Relaxed structures from a DFT study of a free-standing 0.64 nm thick (0001) film of Ru (P63/mmc); 3 atomic layers

They can include metastable forms, forms that only their symmetry keeps from distorting, and reference structures, such as a clean host or a free molecule. Many lattices were held, and may come from another functional.

A film (3 Ru atoms), relaxed in PBEsol:
3
Lattice="2.7086 0 0 1.3543 2.3458 0 0 0 19.3" pbc="T T F"
Ru 1.354 0.782 7.605
Ru 2.709 1.564 9.65
Ru 1.354 0.782 11.695

A film (3 Ru atoms), relaxed in r2SCAN:
3
Lattice="2.7086 0 0 1.3543 2.3458 0 0 0 19.3" pbc="T T F"
Ru 1.354 0.782 7.592
Ru 2.709 1.564 9.65
Ru 1.354 0.782 11.708
